Relaxed structures: Pm-3m BaNbO3(100) on P63/mmc PtSb(10-10)

4 cells of BaNbO3(100) on 3 of PtSb(10-10), with [010] along [1-210]; the film is strained by +1.8% and +1.3% in the plane and −0.7% along its normal. The learned potential PET-MAD placed the film on the substrate, for up to three pairs of terminations. DFT then relaxed up to 6 Å on each side of the interface, with the rest of the substrate held and the rest of the film rigid, and the same atoms of each slab alone.

The interface (12 Ba, 12 Nb, 36 O, 24 Pt and 24 Sb atoms), relaxed in r2SCAN+rVV10:
108
Lattice="4.16 0 0 0 16.561 0 0 0 40.32" pbc="T T F"
Sb 0 1.378 7.297
Sb 0 6.899 7.297
Sb 0 12.419 7.297
Pt 2.074 0.005 8.512
Pt 2.078 2.747 8.51
Pt 2.074 5.526 8.512
Pt 2.078 8.267 8.51
Pt 2.074 11.046 8.512
Pt 2.078 13.787 8.51
Sb 4.159 4.137 9.553
Sb 4.159 9.657 9.553
Sb 4.159 15.178 9.553
Sb 2.08 1.378 10.837
Sb 2.08 6.899 10.837
Sb 2.08 12.419 10.837
Pt 0 2.765 12.001
Pt 4.159 5.516 11.998
Pt 0 8.285 12.001
Pt 4.159 11.036 11.998
Pt 0 13.805 12.001
Pt 4.159 16.557 11.998
Sb 2.08 4.14 13.186
Sb 2.08 9.661 13.186
Sb 2.08 15.181 13.186
Sb 0 1.38 14.387
Sb 0 6.9 14.387
Sb 0 12.421 14.387
Pt 2.08 0.015 15.61
Pt 2.08 2.747 15.613
Pt 2.08 5.517 15.584
Pt 2.079 8.272 15.585
Pt 2.079 11.051 15.584
Pt 2.08 13.806 15.586
Sb 4.159 4.113 16.726
Sb 4.158 9.662 16.712
Sb 4.159 15.212 16.725
Sb 2.075 6.904 18.009
Sb 2.075 12.422 18.009
Sb 2.078 1.383 18.077
Pt 4.156 5.534 19.041
Pt 4.156 13.793 19.042
Pt 4.153 8.277 19.09
Pt 4.153 11.049 19.089
Pt 4.158 0.009 19.191
Pt 4.158 2.756 19.193
Sb 2.072 9.663 20.146
Sb 2.077 4.205 20.207
Sb 2.076 15.122 20.207
Ba 4.112 1.388 22.587
Ba 4.14 5.618 22.816
Ba 4.14 13.721 22.817
Ba 4.138 9.669 22.911
O 2.023 3.194 23.097
O 2.042 7.527 23.061
O 2.042 11.809 23.061
O 2.023 16.141 23.097
Nb 2.043 3.424 24.943
Nb 2.047 7.59 24.941
Nb 2.047 11.747 24.941
Nb 2.043 15.913 24.944
O 4.115 3.462 25.004
O 2.042 5.492 24.962
O 4.124 7.593 24.98
O 2.047 9.668 24.983
O 4.124 11.744 24.981
O 2.042 13.845 24.962
O 4.115 15.875 25.004
O 2.043 1.388 25.185
Ba 4.121 1.388 27.001
O 2.036 3.489 27.026
Ba 4.121 5.509 26.996
O 2.042 7.588 26.995
Ba 4.123 9.668 27.012
O 2.042 11.749 26.995
Ba 4.121 13.827 26.997
O 2.036 15.848 27.026
O 2.04 1.388 29.04
Nb 2.039 3.457 29.039
O 4.119 3.458 29.039
O 2.04 5.529 29.04
Nb 2.039 7.598 29.039
O 4.119 7.598 29.039
O 2.04 9.669 29.04
Nb 2.039 11.738 29.039
O 4.119 11.738 29.039
O 2.04 13.809 29.04
Nb 2.039 15.878 29.039
O 4.119 15.878 29.039
Ba 4.115 1.386 31.143
O 2.038 3.457 31.08
Ba 4.115 5.526 31.143
O 2.038 7.597 31.08
Ba 4.115 9.666 31.143
O 2.038 11.738 31.08
Ba 4.115 13.806 31.143
O 2.038 15.878 31.08
Nb 2.038 3.458 33.001
Nb 2.038 7.598 33.001
Nb 2.038 11.739 33.001
Nb 2.038 15.879 33.001
O 2.038 1.388 33.065
O 4.117 3.458 33.057
O 2.038 5.529 33.065
O 4.117 7.598 33.057
O 2.038 9.669 33.065
O 4.117 11.738 33.057
O 2.038 13.809 33.065
O 4.117 15.878 33.057

The strained slab of Pm-3m BaNbO3(100) alone (12 Ba, 12 Nb and 36 O atoms), relaxed in r2SCAN+rVV10:
60
Lattice="4.16 0 0 0 16.561 0 0 0 24" pbc="T T F"
O 2.034 3.459 6.99
O 2.034 7.598 6.99
O 2.034 11.739 6.99
O 2.034 15.879 6.99
Ba 4.118 1.39 7.059
Ba 4.119 5.53 7.059
Ba 4.119 9.67 7.059
Ba 4.119 13.81 7.059
O 2.036 1.389 8.947
Nb 2.036 3.459 8.942
O 4.116 3.459 8.944
O 2.036 5.529 8.947
Nb 2.036 7.6 8.942
O 4.115 7.6 8.944
O 2.036 9.669 8.947
Nb 2.036 11.74 8.942
O 4.115 11.74 8.944
O 2.036 13.81 8.947
Nb 2.036 15.88 8.942
O 4.116 15.88 8.944
Ba 4.116 1.389 11.048
O 2.035 3.459 10.959
Ba 4.116 5.529 11.048
O 2.035 7.6 10.959
Ba 4.116 9.669 11.049
O 2.035 11.74 10.959
Ba 4.116 13.81 11.048
O 2.035 15.88 10.959
O 2.036 1.39 13.017
Nb 2.035 3.459 13.016
O 4.114 3.459 13.016
O 2.036 5.53 13.017
Nb 2.035 7.599 13.016
O 4.114 7.599 13.016
O 2.036 9.67 13.017
Nb 2.035 11.739 13.016
O 4.114 11.74 13.016
O 2.036 13.811 13.017
Nb 2.035 15.88 13.016
O 4.114 15.88 13.016
Ba 4.111 1.387 15.121
O 2.034 3.459 15.058
Ba 4.111 5.528 15.121
O 2.034 7.599 15.058
Ba 4.111 9.668 15.121
O 2.034 11.739 15.058
Ba 4.111 13.808 15.121
O 2.034 15.879 15.058
O 2.034 1.39 17.042
Nb 2.034 3.46 16.978
O 4.113 3.459 17.035
O 2.034 5.53 17.042
Nb 2.034 7.6 16.978
O 4.113 7.599 17.035
O 2.034 9.671 17.042
Nb 2.034 11.74 16.978
O 4.113 11.74 17.035
O 2.034 13.811 17.042
Nb 2.034 15.88 16.978
O 4.113 15.88 17.035

The interface (12 Ba, 12 Nb, 36 O, 24 Pt and 24 Sb atoms), relaxed in r2SCAN+rVV10:
108
Lattice="4.16 0 0 0 16.561 0 0 0 38.4" pbc="T T F"
Sb 0 1.378 6.545
Sb 0 6.899 6.545
Sb 0 12.419 6.545
Pt 2.074 0.005 7.76
Pt 2.078 2.747 7.758
Pt 2.074 5.526 7.76
Pt 2.078 8.267 7.758
Pt 2.074 11.046 7.76
Pt 2.078 13.787 7.758
Sb 4.159 4.137 8.801
Sb 4.159 9.657 8.801
Sb 4.159 15.178 8.801
Sb 2.08 1.378 10.085
Sb 2.08 6.899 10.085
Sb 2.08 12.419 10.085
Pt 0 2.765 11.248
Pt 4.159 5.516 11.245
Pt 0 8.285 11.248
Pt 4.159 11.036 11.245
Pt 0 13.805 11.248
Pt 4.159 16.557 11.245
Sb 2.08 4.14 12.434
Sb 2.08 9.661 12.434
Sb 2.08 15.181 12.434
Sb 0 1.38 13.635
Sb 0 6.9 13.635
Sb 0 12.421 13.635
Pt 2.065 0.015 14.837
Pt 2.078 8.254 14.793
Pt 2.081 11.052 14.789
Pt 2.078 2.747 14.868
Pt 2.084 5.498 14.867
Pt 2.074 13.816 14.861
Sb 0.004 9.646 15.905
Sb 0.003 4.087 16.048
Sb 4.151 15.241 16.006
Sb 2.106 12.434 17.234
Sb 1.995 1.399 17.319
Sb 2.111 6.841 17.254
Pt 0.036 8.248 18.234
Pt 0.036 11.038 18.233
Pt 0.007 13.796 18.33
Pt 0.016 5.506 18.408
Pt 4.046 0.032 18.521
Pt 4.034 2.717 18.602
Sb 2.119 9.646 19.281
Sb 2.066 15.074 19.46
Sb 2.089 4.254 19.585
Nb 3.697 1.363 21.13
O 1.305 1.332 21.574
O 3.399 3.111 21.829
Nb 3.29 5.869 21.774
Nb 3.318 13.866 21.814
O 1.048 5.769 21.898
O 3.172 7.754 21.88
Nb 3.259 9.874 21.86
O 3.189 11.91 21.869
O 3.381 16.067 21.857
O 1.014 9.843 22.004
O 1.085 13.883 21.955
Ba 1.26 3.421 23.494
Ba 1.244 16.061 23.636
O 3.165 5.559 23.727
Ba 1.131 7.731 23.79
O 3.109 9.805 23.84
Ba 1.143 11.89 23.797
O 3.186 13.968 23.806
O 3.297 1.422 23.943
Nb 3.251 1.494 25.784
O 1.134 5.619 25.812
Nb 3.214 5.599 25.79
O 3.206 7.676 25.814
Nb 3.196 9.777 25.831
O 3.209 11.865 25.845
O 1.137 13.924 25.848
Nb 3.216 13.937 25.823
O 1.173 1.497 25.894
O 3.228 3.559 25.859
O 1.112 9.773 25.863
O 3.229 15.979 25.907
Ba 1.142 3.559 27.823
Ba 1.142 7.699 27.823
Ba 1.142 11.839 27.823
Ba 1.142 15.98 27.823
O 3.224 1.492 27.866
O 3.224 5.632 27.866
O 3.224 9.772 27.866
O 3.224 13.912 27.866
O 1.145 1.491 29.9
Nb 3.225 1.491 29.904
O 3.226 3.56 29.897
O 1.145 5.631 29.9
Nb 3.225 5.631 29.904
O 3.226 7.701 29.897
O 1.145 9.772 29.9
Nb 3.225 9.771 29.904
O 3.226 11.841 29.897
O 1.145 13.912 29.9
Nb 3.225 13.912 29.904
O 3.226 15.981 29.897
Ba 1.151 3.562 31.768
Ba 1.151 7.702 31.768
Ba 1.151 11.842 31.768
Ba 1.151 15.983 31.768
O 3.22 1.487 31.89
O 3.22 5.628 31.89
O 3.22 9.768 31.89
O 3.22 13.908 31.89

The strained slab of Pm-3m BaNbO3(100) alone (12 Ba, 12 Nb and 36 O atoms), relaxed in r2SCAN+rVV10:
60
Lattice="4.16 0 0 0 16.561 0 0 0 24" pbc="T T F"
O 1.142 1.485 6.969
Nb 3.222 1.484 7.036
O 3.221 3.555 6.965
O 1.142 5.625 6.969
Nb 3.222 5.624 7.036
O 3.221 7.696 6.965
O 1.142 9.765 6.969
Nb 3.222 9.764 7.036
O 3.221 11.836 6.966
O 1.142 13.905 6.969
Nb 3.222 13.905 7.036
O 3.221 15.976 6.965
O 3.221 1.485 8.94
Ba 1.142 3.555 8.869
O 3.221 5.625 8.94
Ba 1.142 7.696 8.869
O 3.221 9.765 8.94
Ba 1.142 11.836 8.869
O 3.221 13.906 8.94
Ba 1.142 15.976 8.869
O 1.141 1.485 10.983
Nb 3.221 1.484 10.977
O 3.221 3.555 10.982
O 1.141 5.625 10.983
Nb 3.221 5.625 10.977
O 3.221 7.695 10.982
O 1.141 9.765 10.983
Nb 3.221 9.765 10.977
O 3.221 11.835 10.982
O 1.141 13.906 10.983
Nb 3.221 13.906 10.977
O 3.221 15.976 10.982
O 3.222 1.486 13.02
Ba 1.14 3.553 12.976
O 3.222 5.626 13.02
Ba 1.14 7.693 12.976
O 3.222 9.766 13.02
Ba 1.14 11.834 12.976
O 3.222 13.906 13.02
Ba 1.14 15.974 12.976
O 1.142 1.485 15.053
Nb 3.223 1.485 15.058
O 3.224 3.555 15.05
O 1.142 5.626 15.053
Nb 3.223 5.625 15.058
O 3.224 7.695 15.05
O 1.142 9.766 15.053
Nb 3.223 9.766 15.058
O 3.224 11.835 15.05
O 1.142 13.906 15.053
Nb 3.223 13.906 15.058
O 3.224 15.975 15.05
Ba 1.149 3.556 16.922
Ba 1.149 7.697 16.922
Ba 1.149 11.837 16.922
Ba 1.149 15.977 16.922
O 3.218 1.482 17.043
O 3.218 5.622 17.043
O 3.218 9.762 17.043
O 3.218 13.902 17.043
